Relaxed surfaces of Au3Zn4Al2Li10GaAs10 (C2)

Miller indices refer to the conventional cell with roughly a = 6.0 Å, b = 29.7 Å, c = 6.0 Å, beta = 90.0°. A slab's termination, or an adsorbate's site, needn't be the most stable one. Unless it was free, the lattice is the bulk crystal's, which may come from another functional.

A (11-1) slab (6 Al, 30 As, 9 Au, 3 Ga, 30 Li and 12 Zn atoms), relaxed in r2SCAN with the first 30 atoms held:
90
Lattice="8.4481 0 0 2.1129 14.9714 0 0 0 26.3585" pbc="T T F"
Zn 4.221 4.694 11.292
Zn 8.445 4.699 11.293
As 2.077 6.138 11.541
As 6.365 6.15 11.456
Li 4.221 7.504 11.692
Li 8.445 7.729 11.724
Al 4.221 10.524 12.123
Au 8.445 10.504 12.12
As 6.209 12.015 12.248
As 2.232 11.991 12.419
Li 8.445 13.265 12.513
Li 4.221 13.697 12.575
Au 2.108 1.487 12.968
Al 6.332 1.467 12.965
As 8.34 2.953 13.147
As 4.324 2.944 13.206
Li 2.108 4.257 13.363
Li 6.332 4.494 13.397
Zn 2.108 7.304 13.797
Zn 6.332 7.287 13.795
As 4.261 8.761 13.903
As 8.403 8.733 14.102
Li 2.108 10.146 14.202
Li 6.332 10.354 14.232
Ga 2.108 13.185 14.635
Au 6.332 13.183 14.635
As 8.526 14.679 14.724
Li 4.219 1.049 15.039
As 4.138 14.645 14.967
Li 8.443 1.243 15.067
As 2.125 6.856 7.244
Li 8.448 8.356 7.237
As 6.338 6.789 7.268
Li 4.202 8.546 7.362
Zn 4.205 5.647 7.545
Zn 8.484 5.612 7.573
As 2.047 12.533 7.622
Li 4.085 13.967 8.119
As 6.456 12.725 8.162
Li 8.651 14.485 8.153
Au 4.17 11.348 8.402
Al 8.549 11.581 8.624
As 8.521 3.499 8.916
As 4.176 3.568 8.922
Al 2.153 2.301 9.158
Li 6.35 4.979 9.173
Li 2.117 5.157 9.231
Au 6.337 2.248 9.328
Zn 6.344 7.841 9.542
Zn 2.123 7.868 9.545
As 8.467 9.346 9.653
As 4.237 9.268 9.915
Li 6.309 10.745 10.011
Li 2.172 10.693 10.106
Au 10.168 13.286 10.113
As 2.093 0.251 10.39
Ga 6.281 13.753 10.384
As 6.241 0.179 10.781
Li 8.445 1.552 10.965
Li 4.173 1.72 10.981
Zn 4.206 4.064 15.532
Zn 8.457 4.055 15.533
As 2.127 5.546 15.637
As 6.323 5.512 15.727
Li 8.445 6.926 15.904
Li 4.241 7.051 15.881
Al 8.433 9.936 16.36
As 2.006 11.386 16.416
Au 4.091 9.702 16.468
As 6.398 11.359 16.629
Li 4.206 12.682 16.713
Li 8.464 13.081 16.716
Al 2.079 0.908 17.151
As 4.084 2.342 17.303
Au 6.287 0.813 17.376
As 8.547 2.391 17.408
Li 6.3 3.548 17.522
Zn 2.148 7.221 17.528
Zn 6.322 7.166 17.579
Li 2.126 3.914 17.699
As 8.473 8.294 18.191
Au 2.065 13.046 18.424
Ga 6.405 13.106 18.375
As 4.221 8.01 18.485
Li 6.15 9.69 18.596
Li 2.339 9.909 18.631
As 4.312 14.187 18.994
Li 8.296 0.613 19.236
Li 4.356 0.816 19.331
As 8.368 13.985 19.383

A (111) slab (6 Al, 30 As, 9 Au, 3 Ga, 30 Li and 12 Zn atoms), relaxed in r2SCAN with the first 30 atoms held:
90
Lattice="8.4481 0 0 -2.1128 14.9714 0 0 0 26.3605" pbc="T T F"
Li 2.114 10.742 11.292
Li 6.339 10.95 11.321
As 0.089 12.318 11.392
As 4.14 12.284 11.636
Ga 2.114 13.781 11.725
Au 6.339 13.779 11.725
Li 0.003 1.645 12.129
Li 4.227 1.839 12.156
As 6.369 3.261 12.254
As 2.086 3.232 12.46
Zn 0.003 4.699 12.564
Zn 4.227 4.694 12.563
Li 4.227 7.503 12.964
Li 0.003 7.729 12.996
As 6.239 9.05 13.143
As 2.216 9.039 13.223
Au 0.003 10.504 13.391
Al 4.227 10.524 13.394
Li 0.003 13.265 13.785
Li 4.227 13.697 13.846
As 4.105 0 13.945
As -1.986 14.948 14.107
Al 2.116 1.467 14.237
Au 6.34 1.487 14.24
Li 6.34 4.257 14.634
Li 2.116 4.494 14.668
As -0.039 5.851 14.829
As 4.271 5.842 14.892
Zn 2.116 7.287 15.066
Zn 6.34 7.304 15.069
Li 6.205 11.178 7.03
As 4.304 12.986 6.974
Li 2.267 11.388 7.113
As -0.093 12.777 7.366
Li 3.976 2.082 7.745
Li 0.175 2.295 7.75
As 2.106 3.972 7.876
Au 2.154 13.918 7.932
Ga 6.266 13.863 7.981
As 6.322 3.702 8.168
Li 0.026 8.095 8.659
Zn 0.024 4.804 8.823
Zn 4.19 4.79 8.786
Li 4.248 8.431 8.836
As 2.025 9.625 8.949
Au 4.285 11.176 8.97
As 6.479 9.634 9.055
Al 0.032 11.085 9.208
Li 4.197 13.878 9.643
Li 0.01 14.281 9.649
As -0.075 0.632 9.737
As 4.318 0.607 9.942
Au 2.194 2.279 9.899
Al 6.337 2.058 9.998
Li 2.117 4.931 10.48
Li 6.33 5.071 10.451
As 4.206 6.465 10.64
As 0.024 6.458 10.712
Zn 2.112 7.938 10.806
Zn 6.353 7.925 10.84
Li 6.386 10.267 15.375
Li 2.118 10.453 15.398
As 4.322 11.813 15.58
As 0.016 11.743 15.969
Ga 6.391 13.211 15.978
Li 4.166 1.307 16.248
Au 2.506 13.681 16.25
Li 0.028 1.243 16.351
As 2.1 2.726 16.441
As 6.309 2.647 16.712
Zn -0.013 4.115 16.797
Zn 4.211 4.162 16.831
Au 4.222 9.745 17.035
Li -0.002 6.832 17.131
Li 4.211 7.016 17.185
Al -0.039 9.689 17.193
As 2.04 8.48 17.426
As 6.384 8.437 17.458
Al 6.239 0.412 17.738
Au 2.173 0.65 17.958
Li 4.031 12.48 18.207
Li 0.139 13.001 18.239
As 6.219 14.239 18.199
As 2.179 14.432 18.74
Zn 6.366 6.339 18.786
Zn 2.066 6.383 18.814
Li 2.171 3.455 18.996
Li 6.27 3.628 19.133
As 0.014 5.104 19.1
As 4.195 5.231 19.103

A (131) slab (6 Al, 30 As, 9 Au, 3 Ga, 30 Li and 12 Zn atoms), relaxed in r2SCAN with the first 35 atoms held:
90
Lattice="8.4481 0 0 2.1096 16.1192 0 0 0 26.355" pbc="T T F"
As 2.086 0.761 10.996
Li 4.226 11.767 10.994
Li 8.45 12.168 11.166
Zn 4.227 2.146 11.475
Zn 8.451 2.15 11.477
As 6.215 13.374 11.592
As 2.237 13.309 11.742
Li 2.114 8.317 11.816
Li 6.339 8.51 11.899
As 8.537 9.813 12.322
Al 4.226 14.715 12.254
Au 8.45 14.733 12.262
As 4.14 9.716 12.548
Li 4.227 4.755 12.59
Li 8.451 4.965 12.68
Ga 2.114 11.139 13.022
Au 6.339 11.137 13.022
As 2.216 6.171 13.24
As 6.239 6.203 13.165
Li 6.34 1.187 13.362
Li 2.116 1.407 13.456
Au 8.451 7.542 13.782
Al 4.227 7.561 13.79
As 4.271 2.65 14.022
As 8.41 2.675 13.964
Li 6.339 13.773 14.149
Li 2.114 13.953 14.225
Zn 2.116 4.001 14.565
Zn 6.34 4.017 14.572
As 4.256 15.301 14.689
Li 8.451 10.107 14.878
As 8.421 15.219 14.88
Li 4.227 10.508 15.05
Zn 4.229 0.49 15.361
Zn 8.453 0.485 15.359
Li 8.578 13.354 7.054
Li 4.065 13.672 7.084
As 2.004 15.203 7.501
As 6.445 14.833 7.744
Li 6.23 9.888 7.921
Li 2.192 10.152 8.173
As 4.312 11.484 8.369
As 8.328 11.309 8.638
Au 4.21 15.831 8.603
Al 8.463 15.812 8.62
Li 8.443 6.337 8.678
Au 2.083 12.838 8.807
Li 4.227 6.598 8.919
Ga 6.288 12.723 9.109
As 1.993 7.801 9.279
Li 2.091 2.867 9.384
Li 6.357 3.081 9.432
As 6.458 7.786 9.394
Au 4.228 9.196 9.661
Al 8.452 9.143 9.876
As 4.197 4.277 10.087
As 8.479 4.272 10.18
Li 2.147 15.386 10.236
Li 6.309 15.576 10.32
Zn 2.099 5.631 10.61
Zn 6.357 5.61 10.633
As 6.351 0.862 10.79
As 2.003 11.766 15.54
Li 6.452 6.718 15.635
Li 2.031 6.818 15.709
As 6.443 11.603 15.762
As 4.286 8.182 16.311
Al 8.45 13.047 16.258
Li 8.459 3.094 16.391
Au 4.09 13.175 16.386
Li 4.233 3.216 16.483
Au 2.054 9.434 16.485
Ga 6.387 9.366 16.658
As 8.429 8.108 17.026
Au 4.247 5.823 17.116
As 2.052 4.548 17.205
As 6.406 4.501 17.235
Li 4.257 15.644 17.242
Li 8.452 15.725 17.34
Al 8.425 5.754 17.502
As 8.482 0.978 17.951
As 4.223 1.052 17.971
Zn 6.381 2.214 18.031
Zn 2.097 2.253 18.071
Li 2.361 11.94 18.198
Li 6.178 12.111 18.318
As 8.466 13.506 18.688
Zn 2.153 14.744 18.741
Zn 6.329 14.812 18.776
As 4.247 13.584 19.006

A (13-1) slab (6 Al, 30 As, 9 Au, 3 Ga, 30 Li and 12 Zn atoms), relaxed in r2SCAN with the first 35 atoms held:
90
Lattice="8.4481 0 0 -2.1096 16.1192 0 0 0 26.3568" pbc="T T F"
Zn 2.108 4.017 11.001
Zn 6.332 4.001 10.994
Li -0.003 10.107 11.307
As 4.261 5.396 11.481
Li 4.221 10.508 11.479
As -0.045 5.317 11.666
Zn -0.005 0.485 11.788
Zn 4.219 0.49 11.79
Li 2.108 6.657 12.129
Li 6.332 6.85 12.212
As 2.139 1.849 12.325
As 6.299 1.816 12.403
Al -0.003 13.054 12.567
Au 4.221 13.073 12.575
Li -0.005 3.095 12.904
Li 4.219 3.305 12.993
As 2.005 14.442 13.128
As 6.437 14.419 13.182
Ga 2.108 9.479 13.336
Au 6.332 9.477 13.335
Li 4.221 15.645 13.675
As 0.078 10.899 13.809
Li -0.003 15.866 13.769
As 4.138 10.802 14.035
Al -0.005 5.901 14.103
Au 4.219 5.882 14.095
Li 6.332 12.113 14.462
Li 2.108 12.292 14.538
As 1.984 7.308 14.611
As 6.454 7.24 14.77
Zn 2.106 2.341 14.878
Zn 6.33 2.357 14.885
Li 4.219 8.446 15.191
As 0.035 3.736 15.365
Li -0.005 8.847 15.363
As -0.001 7.018 7.354
Zn 2.082 5.824 7.6
Zn 6.336 5.844 7.592
As 4.191 7.116 7.671
Li 6.517 8.514 8.035
Li 1.883 8.655 8.16
Zn 4.24 2.237 8.322
Zn -0.034 2.287 8.294
As 2.099 3.457 8.411
As 6.327 3.502 8.379
Al 4.255 14.861 8.849
Li 4.211 4.885 9.018
As 8.377 0.01 9.15
Li -0.022 4.978 9.118
As 2.174 16.051 9.132
Au -0.03 14.791 9.247
As 4.246 12.501 9.302
Ga 6.288 11.251 9.695
Li 2.113 1.277 9.869
Au 2.177 11.179 9.868
Li 6.32 1.401 9.972
Au 0.12 7.452 9.974
As -0.056 12.431 10.049
Al 4.222 7.569 10.1
As 6.229 9.014 10.591
Li 2.206 13.795 10.65
Li 6.215 13.888 10.715
As 2.22 8.848 10.822
As 4.195 3.639 15.566
Zn 2.131 14.986 15.732
Zn 6.317 15.005 15.734
Li 6.358 5.031 16.037
Li 2.069 5.241 16.125
As 6.351 0.24 16.185
As 2.088 0.202 16.265
Al 4.222 11.472 16.481
Au 0.001 11.419 16.69
Li 4.211 1.42 16.926
Li 0.01 1.623 16.969
As 6.214 12.82 16.963
As 2.236 12.825 17.075
Ga 6.383 7.893 17.249
Li -0.011 14.012 17.44
Au 2.145 7.776 17.562
Al 4.194 4.811 17.735
As 4.341 9.306 17.721
Li 4.243 14.284 17.678
Au 0.01 4.785 17.759
As -0.087 9.132 17.987
Li 2.032 10.468 18.182
Li 6.443 10.724 18.433
As 6.22 5.78 18.609
As 2.212 5.415 18.867
Li 0.152 6.945 19.276
Li 4.093 7.26 19.311

A (151) slab (6 Al, 30 As, 9 Au, 3 Ga, 30 Li and 12 Zn atoms), relaxed in r2SCAN with the first 30 atoms held:
90
Lattice="8.4481 0 0 -2.1161 18.1989 0 0 0 22.9722" pbc="T T F"
Li 4.227 2.251 10.613
Li 2.114 5.896 10.617
Li 4.226 9.442 10.55
Li 2.113 13.18 10.62
Li 4.224 16.799 10.605
Li 0.003 2.437 10.746
Li 6.339 6.067 10.739
Li 6.337 13.339 10.733
Li 0 16.994 10.744
Li 0.002 9.797 10.803
As 0.089 7.25 11.43
As 2.216 3.495 11.55
As 6.239 3.542 11.484
As 6.215 10.884 11.477
As 0.03 14.557 11.474
As 6.293 18.125 11.511
As 4.14 7.107 11.631
As 2.237 10.789 11.61
As 4.195 14.436 11.643
As 2.155 18.088 11.563
Zn 2.116 1.093 12.381
Zn 6.34 1.107 12.391
Au 0.003 4.719 12.372
Al 4.227 4.736 12.384
Ga 2.114 8.395 12.398
Au 6.339 8.394 12.397
Au 0.002 12.069 12.422
Al 4.226 12.053 12.41
Zn 2.113 15.692 12.41
Zn 6.337 15.687 12.407
Li 0.014 4.652 7.131
Li 6.251 8.271 7.143
Li 6.355 1.24 7.186
Li 0.106 11.93 7.166
Li 2.213 15.782 7.246
Li 2.108 1.112 7.3
Li 6.24 15.742 7.28
Li 4.233 4.854 7.409
Li 2.222 8.476 7.408
Li 4.123 12.223 7.382
As 4.356 9.746 7.942
As 2.003 5.978 8.043
As 1.981 13.389 8.034
As 4.229 17.083 8.037
As 4.209 2.374 8.066
As 6.47 5.91 8.138
As -0.111 9.52 8.139
As 6.485 13.228 8.106
As 0.029 2.337 8.157
As -0.017 16.885 8.151
Au 4.252 7.227 8.689
Au 2.108 10.849 8.674
Au 4.26 14.555 8.679
Zn 6.36 3.513 8.883
Zn 2.105 3.557 8.866
Al -0.001 7.149 8.894
Ga 6.328 10.834 8.896
Al 0.028 14.51 8.92
Zn 6.306 18.147 8.911
Zn 2.148 18.152 8.893
Li -0.114 7.017 13.941
Li 6.445 3.515 14.005
Li 6.443 10.69 13.977
Li 0.003 14.341 13.961
Li 6.344 18.038 13.97
Li 2.008 3.55 14.092
Li 2.07 10.835 14.1
Li 4.228 14.482 14.101
Li 2.1 18.116 14.08
Li 4.258 7.254 14.153
As 4.246 4.795 14.992
As 2.046 8.416 15.039
As 4.249 12.087 15.018
As 6.396 0.983 15.137
As 2.047 1.073 15.131
As 6.376 15.616 15.112
As 2.075 15.659 15.133
Au 4.261 2.32 15.281
Au 1.989 5.933 15.336
Au 4.295 9.599 15.348
As 6.439 8.284 15.443
As -0.011 11.959 15.413
Zn 2.111 13.229 15.47
Zn 6.35 13.209 15.471
Zn 4.25 16.785 15.463
Zn -0.026 16.856 15.486
As -0.074 4.567 15.603
Al -0.043 2.16 15.692
Ga 6.326 5.853 15.699
Al 0.038 9.536 15.698

A (15-1) slab (6 Al, 30 As, 9 Au, 3 Ga, 30 Li and 12 Zn atoms), relaxed in r2SCAN with the first 30 atoms held:
90
Lattice="8.4481 0 0 2.1161 18.1988 0 0 0 22.9719" pbc="T T F"
Zn 2.11 3.544 10.559
Zn 6.334 3.558 10.569
Au 4.222 7.171 10.55
Al 8.446 7.187 10.562
Ga 2.111 10.846 10.576
Au 6.335 10.845 10.575
Au 4.224 14.52 10.6
Al 8.448 14.504 10.589
Zn 2.113 18.143 10.588
Zn 6.337 18.139 10.585
As 8.486 4.803 11.333
As 8.529 12.133 11.342
As 6.365 1.158 11.4
As 1.987 8.454 11.358
As 2.008 15.739 11.433
As 2.077 1.108 11.47
As 4.181 4.686 11.497
As 6.458 8.354 11.499
As 4.141 11.99 11.542
As 6.44 15.705 11.481
Li 4.221 2.251 12.232
Li 6.334 5.896 12.235
Li 4.222 9.442 12.169
Li 6.335 13.18 12.238
Li 4.224 16.799 12.224
Li 8.445 2.437 12.364
Li 2.11 6.067 12.357
Li 8.446 9.797 12.422
Li 2.111 13.339 12.352
Li 8.448 16.994 12.363
Al 4.196 9.7 7.278
Ga 6.35 13.393 7.278
Al 4.276 17.08 7.278
As 4.298 14.674 7.364
Zn 4.202 2.434 7.5
Zn 8.484 2.406 7.499
Zn 2.108 6.049 7.523
Zn 6.334 5.992 7.48
As 6.235 10.962 7.535
As 4.251 7.273 7.565
Au 8.376 9.645 7.627
Au 2.24 13.301 7.631
Au 8.434 16.923 7.693
As 2.138 3.635 7.844
As 6.319 3.57 7.849
As 2.191 18.184 7.822
As 4.168 0.042 7.862
As 2.181 10.819 7.93
As 8.41 7.158 7.959
As 8.436 14.446 7.979
Li 8.421 11.988 8.819
Li 6.344 1.125 8.887
Li 8.436 4.748 8.87
Li 2.153 8.414 8.874
Li 2.227 15.69 8.886
Li 2.112 1.202 9.009
Li 4.233 4.903 9.012
Li 6.233 8.54 8.998
Li 4.338 12.222 9.031
Li 6.234 15.727 8.962
Zn 2.064 1.107 14.064
Zn 6.366 1.077 14.081
Al 4.198 4.731 14.052
Ga 6.344 8.408 14.077
Al 4.224 12.09 14.078
Zn 2.123 15.706 14.094
Zn 6.315 15.706 14.097
Au 8.409 4.69 14.274
Au 2.119 8.389 14.312
Au 8.433 12.014 14.281
As 4.247 2.353 14.823
As 4.333 9.72 14.835
As 6.204 13.314 14.835
As 4.231 16.915 14.816
As 8.428 2.165 14.933
As 2.241 5.844 14.943
As 6.185 6.018 14.863
As 2.227 13.28 14.928
As 8.433 16.854 14.907
As 8.319 9.494 15.031
Li 8.546 7.012 15.588
Li 2.004 10.773 15.566
Li 8.431 14.381 15.566
Li 2.004 3.452 15.72
Li 6.43 3.513 15.695
Li 6.333 18.123 15.667
Li 4.118 7.306 15.809
Li 6.423 10.962 15.829
Li 4.228 14.595 15.84
Li 2.107 18.008 15.786

A (150) slab (6 Al, 30 As, 9 Au, 3 Ga, 30 Li and 12 Zn atoms), relaxed in r2SCAN with the first 30 atoms held:
90
Lattice="5.9725 0 0 0.0001 21.0428 0 0 0 25.0508" pbc="T T F"
Li 0 14.998 11.318
As 1.536 0.068 11.378
As 1.501 4.286 11.436
Li 0 10.705 11.404
Zn 2.986 2.226 11.466
Zn 2.986 6.416 11.485
As 1.399 8.468 11.463
Au 2.986 10.606 11.504
Ga 2.986 14.844 11.474
As 1.642 16.975 11.484
Li 0 18.978 11.549
Al 2.986 19.069 11.457
Li 0 2.135 11.557
Li 0 6.346 11.556
As 1.464 12.835 11.584
Au 0 0.161 13.547
Li 2.986 0.204 13.504
Li 2.986 4.417 13.5
Li 2.986 8.635 13.49
As 4.509 14.75 13.484
As 4.437 2.331 13.623
Zn 0 4.359 13.558
As 4.472 6.481 13.615
Zn 0 8.533 13.593
As 4.574 10.664 13.641
Al 0 12.74 13.594
Li 2.986 12.688 13.647
Au 0 16.965 13.578
As 4.331 19.059 13.551
Li 2.986 16.812 13.732
As 1.656 12.58 6.82
As 1.624 16.807 6.933
Li 5.855 10.757 6.982
Li 5.866 2.178 7.097
As 1.448 4.184 7.135
Li 5.861 6.184 7.062
Li 5.883 19.064 7.127
As 1.468 0.049 7.173
As 1.369 8.597 7.248
Li 5.218 15.814 7.239
Zn 2.614 2.175 7.736
Au 2.574 6.397 7.707
Ga 2.677 10.562 7.748
Zn 2.525 19 7.816
Al 2.2 14.645 7.975
Au 0.409 12.998 9.082
As 4.607 10.55 9.226
Au 0.424 17.324 9.21
Zn 0.079 0.173 9.278
Li 3.039 0.165 9.328
Zn 0.13 4.277 9.287
Li 3.012 4.349 9.311
Al 0.022 8.44 9.344
As 4.264 14.692 9.327
Li 3.193 16.939 9.344
As 4.522 2.221 9.362
As 4.592 6.402 9.383
As 4.481 19.113 9.395
Li 3.005 8.442 9.454
Li 3.09 12.514 9.628
Li 0.303 14.891 15.473
Li 0.012 19.236 15.509
As 1.562 4.327 15.631
As 1.475 12.727 15.629
As 1.614 0.196 15.707
As 1.51 8.536 15.653
Li 0.056 10.619 15.732
Zn 3.008 10.599 15.75
Ga 2.968 19.174 15.714
Al 3.047 2.301 15.765
Li 5.944 2.256 15.793
Li 0.014 6.405 15.76
Zn 3.062 6.441 15.786
As 1.531 17.066 15.82
Au 3.509 15.126 15.903
Al 5.428 16.887 17.093
Au 5.551 0.129 17.318
Au 5.524 4.393 17.334
Zn 5.512 8.599 17.255
Zn 5.589 12.755 17.252
As 4.341 18.92 17.738
As 4.384 10.727 17.816
Li 2.935 12.918 17.788
As 4.284 2.252 17.882
As 4.388 6.597 17.9
Li 2.859 4.477 18.01
Li 2.832 8.586 17.956
Li 2.867 0.17 18.067
Li 2.8 16.712 18.123
As 4.738 14.844 18.188

A (041) slab (6 Al, 30 As, 9 Au, 3 Ga, 30 Li and 12 Zn atoms), relaxed in r2SCAN with the first 34 atoms held:
90
Lattice="5.9749 0 0 -2.9875 19.0359 0 0 0 27.8612" pbc="T T F"
Li 2.987 0.959 11.341
As 1.441 17.901 11.451
Li 0 15.798 11.794
Au 2.987 15.756 11.76
As 1.349 13.622 11.996
Li 0 11.37 12.061
Au 2.987 11.54 12.198
As 1.52 9.347 12.539
Li 0 7.278 12.599
Al 2.987 7.341 12.649
As 1.594 5.267 12.841
Zn 2.987 3.155 13.111
Li 0 3.268 13.203
As 1.441 1.08 13.367
Li 2.987 17.934 13.516
Zn 0 18.043 13.604
As -1.441 15.909 13.922
Li 2.987 13.772 13.997
Al 0 13.866 14.073
As -1.349 11.784 14.276
Ga 0 9.667 14.524
As 4.455 7.66 14.634
Li 2.987 9.836 14.66
Au 0 5.451 14.962
Li 2.987 5.567 15.055
As 4.381 3.339 15.232
Li 2.987 1.217 15.385
Zn 0 1.295 15.447
As 1.546 18.252 15.68
Zn 2.987 16.173 15.932
Li 0 16.247 15.991
As 1.441 14.153 16.101
Li 0 12.05 16.445
Au 2.987 12.008 16.411
Li 2.444 0.037 6.821
As 1.219 17.328 7.069
Li -0.07 15.066 7.255
Au 5.805 0.017 7.661
As 1.769 8.954 7.698
Li -0.138 10.786 7.707
As 1.433 13.052 7.835
Au 2.636 15.369 7.979
Li -0.021 7.124 8.447
As 1.452 4.883 8.603
Li -0.056 2.797 8.733
Al 2.538 11.056 8.681
Zn 2.671 7.021 8.939
As 1.63 0.727 9.192
Zn 2.713 2.952 9.346
Al 0.15 17.621 9.311
As -1.301 15.569 9.538
Li 3.09 17.475 9.639
Ga 0.055 13.482 9.838
As -1.39 11.434 9.89
Li 3.041 13.576 10.037
Au 0.903 9.403 10.078
As 4.487 7.085 10.565
Zn 0.104 5.046 10.744
Li 3.041 5.056 10.795
Li 3.602 9.361 10.79
As 4.561 2.97 10.981
Zn -0.013 0.894 11.309
As 1.362 9.863 16.581
Li -0.026 7.716 16.741
Au 2.968 7.784 17.114
As 1.494 5.61 17.178
Li -0.039 3.512 17.27
Al 2.934 3.567 17.357
As 1.566 1.493 17.484
Zn 0.066 18.448 17.863
Li 3.003 18.514 17.87
As -1.5 16.359 18.005
Li 3.049 14.201 18.139
Zn 0.032 14.294 18.321
Li 3.098 10.081 18.536
As -1.368 12.164 18.546
Ga -0.484 5.819 18.636
Al 0.083 10.085 18.778
As 4.666 8.019 19.086
Au 5.444 1.723 19.167
As 4.248 3.924 19.404
Zn 2.56 16.493 19.575
Li 2.824 1.576 19.864
Li 2.253 7.891 19.948
Zn 2.583 12.291 19.965
As 1.403 18.573 19.953
As 1.502 14.455 20.309
Li -0.098 16.521 20.269
As 1.537 10.259 20.664
Li 0.024 12.332 20.844
